Relaxed structures from a DFT study of CF2O adsorbed on Rh(111)

They can include metastable forms and reference structures, such as a clean host or a free molecule. Learned potentials proposed many of the starting structures, and made any amorphous part.

A slab (CF2ORh64), relaxed in rev-vdW-DF2 with the first 32 atoms held:
68
Lattice="10.7803 0 0 -5.3901 9.336 0 0 0 25" pbc="T T F"
Rh 0 1.556 6
Rh 2.695 1.556 6
Rh 5.39 1.556 6
Rh 8.085 1.556 6
Rh -1.347 3.89 6
Rh 1.347 3.89 6
Rh 4.043 3.89 6
Rh 6.738 3.89 6
Rh -2.695 6.224 6
Rh 0 6.224 6
Rh 2.695 6.224 6
Rh 5.39 6.224 6
Rh -4.043 8.558 6
Rh -1.348 8.558 6
Rh 1.348 8.558 6
Rh 4.043 8.558 6
Rh 1.347 0.778 8.2
Rh 4.043 0.778 8.2
Rh 6.738 0.778 8.2
Rh 9.433 0.778 8.2
Rh 0 3.112 8.2
Rh 2.695 3.112 8.2
Rh 5.39 3.112 8.2
Rh 8.085 3.112 8.2
Rh -1.347 5.446 8.2
Rh 1.347 5.446 8.2
Rh 4.043 5.446 8.2
Rh 6.738 5.446 8.2
Rh -2.695 7.78 8.2
Rh 0 7.78 8.2
Rh 2.695 7.78 8.2
Rh 5.39 7.78 8.2
Rh -0.004 0.03 10.402
Rh 2.686 0.009 10.369
Rh 5.382 0.001 10.363
Rh 8.079 0.002 10.363
Rh -1.349 2.339 10.358
Rh 1.343 2.345 10.367
Rh 4.031 2.338 10.365
Rh 6.731 2.336 10.361
Rh -2.676 4.657 10.402
Rh 0.001 4.666 10.371
Rh 2.691 4.671 10.358
Rh 5.386 4.672 10.362
Rh -1.35 7 10.368
Rh 1.339 6.999 10.364
Rh 4.038 7.003 10.362
Rh 6.733 7.005 10.366
Rh 2.703 1.544 12.533
Rh 8.028 1.535 12.518
Rh 5.372 1.557 12.526
Rh 4.029 3.895 12.526
Rh 6.703 3.893 12.53
Rh -2.708 6.228 12.534
Rh 2.682 6.224 12.526
Rh 5.38 6.225 12.529
Rh -0.016 6.25 12.531
Rh 4.026 8.543 12.528
Rh -4.055 8.561 12.533
Rh -1.364 8.559 12.532
Rh 1.334 8.554 12.527
Rh -0.043 1.547 12.584
Rh -1.391 3.874 12.585
Rh 1.367 3.908 12.607
O -0.49 2.841 14.27
C 0.669 3.52 14.485
F 1.535 2.764 15.242
F 0.43 4.653 15.23

A slab (CF2ORh64), relaxed in rev-vdW-DF2 with the first 32 atoms held:
68
Lattice="10.7803 0 0 -5.3901 9.336 0 0 0 25" pbc="T T F"
Rh 0 1.556 6
Rh 2.695 1.556 6
Rh 5.39 1.556 6
Rh 8.085 1.556 6
Rh -1.347 3.89 6
Rh 1.347 3.89 6
Rh 4.043 3.89 6
Rh 6.738 3.89 6
Rh -2.695 6.224 6
Rh 0 6.224 6
Rh 2.695 6.224 6
Rh 5.39 6.224 6
Rh -4.043 8.558 6
Rh -1.348 8.558 6
Rh 1.348 8.558 6
Rh 4.043 8.558 6
Rh 1.347 0.778 8.2
Rh 4.043 0.778 8.2
Rh 6.738 0.778 8.2
Rh 9.433 0.778 8.2
Rh 0 3.112 8.2
Rh 2.695 3.112 8.2
Rh 5.39 3.112 8.2
Rh 8.085 3.112 8.2
Rh -1.347 5.446 8.2
Rh 1.347 5.446 8.2
Rh 4.043 5.446 8.2
Rh 6.738 5.446 8.2
Rh -2.695 7.78 8.2
Rh 0 7.78 8.2
Rh 2.695 7.78 8.2
Rh 5.39 7.78 8.2
Rh 8.081 0.003 10.358
Rh 10.776 0.004 10.362
Rh 1.343 2.337 10.366
Rh 4.04 2.332 10.368
Rh 6.729 2.331 10.364
Rh 9.428 2.335 10.362
Rh -0.005 4.698 10.402
Rh 2.686 4.677 10.369
Rh 5.382 4.669 10.363
Rh 8.079 4.671 10.363
Rh -1.349 7.007 10.359
Rh 1.343 7.013 10.367
Rh 4.031 7.006 10.365
Rh 6.731 7.003 10.361
Rh -2.677 9.325 10.402
Rh 0.001 9.334 10.371
Rh -0.01 1.557 12.529
Rh 2.682 1.56 12.534
Rh 5.374 1.582 12.531
Rh 8.072 1.556 12.526
Rh -1.364 3.874 12.529
Rh 1.335 3.893 12.533
Rh 4.026 3.891 12.532
Rh 6.724 3.886 12.528
Rh -2.752 6.203 12.519
Rh 2.702 6.212 12.533
Rh 5.372 6.225 12.526
Rh -4.078 8.562 12.53
Rh 4.029 8.563 12.526
Rh -0.043 6.215 12.585
Rh -1.391 8.542 12.585
Rh 1.366 8.576 12.608
O -0.493 7.512 14.271
C 0.665 8.194 14.486
F 1.53 7.444 15.249
F 0.421 9.329 15.226

A slab (CF2ORh64), relaxed in rev-vdW-DF2 with the first 32 atoms held:
68
Lattice="10.7803 0 0 -5.3901 9.336 0 0 0 25" pbc="T T F"
Rh 0 1.556 6
Rh 2.695 1.556 6
Rh 5.39 1.556 6
Rh 8.085 1.556 6
Rh -1.347 3.89 6
Rh 1.347 3.89 6
Rh 4.043 3.89 6
Rh 6.738 3.89 6
Rh -2.695 6.224 6
Rh 0 6.224 6
Rh 2.695 6.224 6
Rh 5.39 6.224 6
Rh -4.043 8.558 6
Rh -1.348 8.558 6
Rh 1.348 8.558 6
Rh 4.043 8.558 6
Rh 1.347 0.778 8.2
Rh 4.043 0.778 8.2
Rh 6.738 0.778 8.2
Rh 9.433 0.778 8.2
Rh 0 3.112 8.2
Rh 2.695 3.112 8.2
Rh 5.39 3.112 8.2
Rh 8.085 3.112 8.2
Rh -1.347 5.446 8.2
Rh 1.347 5.446 8.2
Rh 4.043 5.446 8.2
Rh 6.738 5.446 8.2
Rh -2.695 7.78 8.2
Rh 0 7.78 8.2
Rh 2.695 7.78 8.2
Rh 5.39 7.78 8.2
Rh 2.689 0.003 10.366
Rh 5.384 0.003 10.366
Rh 8.079 0.003 10.366
Rh 10.774 0.003 10.367
Rh 1.342 2.336 10.364
Rh 4.037 2.337 10.367
Rh 6.732 2.337 10.367
Rh 9.427 2.337 10.366
Rh -0.006 4.673 10.369
Rh 2.689 4.672 10.366
Rh 5.384 4.671 10.367
Rh 8.08 4.671 10.366
Rh -1.353 7.005 10.367
Rh 1.341 7.005 10.369
Rh 4.038 7.006 10.364
Rh 6.732 7.005 10.366
Rh -0.008 1.561 12.533
Rh 2.687 1.561 12.532
Rh 5.382 1.561 12.533
Rh 8.077 1.561 12.533
Rh -1.357 3.893 12.532
Rh 1.342 3.891 12.529
Rh 4.034 3.895 12.534
Rh 6.73 3.894 12.533
Rh -2.706 6.228 12.531
Rh -0.01 6.23 12.541
Rh 2.691 6.228 12.529
Rh 5.381 6.229 12.533
Rh -4.051 8.563 12.533
Rh -1.356 8.565 12.531
Rh 1.34 8.564 12.532
Rh 4.035 8.562 12.533
O -0.024 6.239 15.533
C 0.945 5.64 15.852
F 1.02 4.332 16.062
F 2.148 6.158 16.067

A slab (CF2ORh64), relaxed in rev-vdW-DF2 with the first 32 atoms held:
68
Lattice="10.7803 0 0 -5.3901 9.336 0 0 0 25" pbc="T T F"
Rh 0 1.556 6
Rh 2.695 1.556 6
Rh 5.39 1.556 6
Rh 8.085 1.556 6
Rh -1.347 3.89 6
Rh 1.347 3.89 6
Rh 4.043 3.89 6
Rh 6.738 3.89 6
Rh -2.695 6.224 6
Rh 0 6.224 6
Rh 2.695 6.224 6
Rh 5.39 6.224 6
Rh -4.043 8.558 6
Rh -1.348 8.558 6
Rh 1.348 8.558 6
Rh 4.043 8.558 6
Rh 1.347 0.778 8.2
Rh 4.043 0.778 8.2
Rh 6.738 0.778 8.2
Rh 9.433 0.778 8.2
Rh 0 3.112 8.2
Rh 2.695 3.112 8.2
Rh 5.39 3.112 8.2
Rh 8.085 3.112 8.2
Rh -1.347 5.446 8.2
Rh 1.347 5.446 8.2
Rh 4.043 5.446 8.2
Rh 6.738 5.446 8.2
Rh -2.695 7.78 8.2
Rh 0 7.78 8.2
Rh 2.695 7.78 8.2
Rh 5.39 7.78 8.2
Rh 8.08 0.003 10.366
Rh 1.343 2.338 10.361
Rh 4.038 2.338 10.363
Rh 6.735 2.338 10.362
Rh 9.427 2.336 10.362
Rh -0.009 4.676 10.365
Rh 2.69 4.675 10.363
Rh 5.388 4.677 10.364
Rh 8.081 4.67 10.358
Rh -4.04 7.002 10.371
Rh -1.359 7.001 10.367
Rh 1.336 7.006 10.369
Rh 4.043 7.005 10.368
Rh -5.371 9.325 10.402
Rh -2.7 9.334 10.358
Rh -0.028 9.325 10.402
Rh -0.02 1.584 12.53
Rh 2.685 1.616 12.518
Rh 5.396 1.578 12.528
Rh 8.079 1.565 12.529
Rh -1.359 3.899 12.527
Rh 1.338 3.905 12.526
Rh 4.04 3.904 12.527
Rh 6.731 3.901 12.526
Rh 0.015 6.224 12.533
Rh 2.687 6.238 12.532
Rh 5.36 6.225 12.531
Rh 1.339 8.568 12.533
Rh 4.033 8.567 12.534
Rh -2.701 6.198 12.608
Rh -4.05 8.603 12.585
Rh -1.361 8.6 12.585
O -2.705 8.339 14.27
C -2.714 6.996 14.486
F -3.813 6.637 15.233
F -1.626 6.625 15.243

A slab (CF2ORh64), relaxed in rev-vdW-DF2 with the first 32 atoms held:
68
Lattice="10.7803 0 0 -5.3901 9.336 0 0 0 25" pbc="T T F"
Rh 0 1.556 6
Rh 2.695 1.556 6
Rh 5.39 1.556 6
Rh 8.085 1.556 6
Rh -1.347 3.89 6
Rh 1.347 3.89 6
Rh 4.043 3.89 6
Rh 6.738 3.89 6
Rh -2.695 6.224 6
Rh 0 6.224 6
Rh 2.695 6.224 6
Rh 5.39 6.224 6
Rh -4.043 8.558 6
Rh -1.348 8.558 6
Rh 1.348 8.558 6
Rh 4.043 8.558 6
Rh 1.347 0.778 8.2
Rh 4.043 0.778 8.2
Rh 6.738 0.778 8.2
Rh 9.433 0.778 8.2
Rh 0 3.112 8.2
Rh 2.695 3.112 8.2
Rh 5.39 3.112 8.2
Rh 8.085 3.112 8.2
Rh -1.347 5.446 8.2
Rh 1.347 5.446 8.2
Rh 4.043 5.446 8.2
Rh 6.738 5.446 8.2
Rh -2.695 7.78 8.2
Rh 0 7.78 8.2
Rh 2.695 7.78 8.2
Rh 5.39 7.78 8.2
Rh 2.693 0.001 10.377
Rh 5.38 0.001 10.377
Rh 8.079 0.004 10.365
Rh 10.775 0.004 10.363
Rh 1.342 2.337 10.364
Rh 4.037 2.336 10.365
Rh 6.732 2.337 10.364
Rh 9.427 2.337 10.365
Rh -0.006 4.672 10.364
Rh 2.689 4.672 10.366
Rh 5.384 4.672 10.366
Rh 8.08 4.672 10.363
Rh -1.353 7.011 10.378
Rh 1.341 7.006 10.364
Rh 4.036 7.005 10.366
Rh 6.732 7.006 10.364
Rh -0.009 1.561 12.532
Rh 2.682 1.571 12.528
Rh 5.386 1.57 12.525
Rh 8.078 1.561 12.532
Rh -1.355 3.894 12.532
Rh 1.339 3.894 12.531
Rh 4.035 3.896 12.533
Rh 6.73 3.894 12.532
Rh -2.709 6.22 12.523
Rh -0.001 6.219 12.527
Rh 2.688 6.228 12.533
Rh 5.381 6.228 12.533
Rh -4.063 8.562 12.526
Rh 1.351 8.561 12.527
Rh 4.035 8.563 12.531
Rh -1.356 8.561 12.582
O -1.281 8.688 15.043
F -2.559 6.99 15.746
C -1.776 8.036 15.906
F -1.62 8.258 17.198
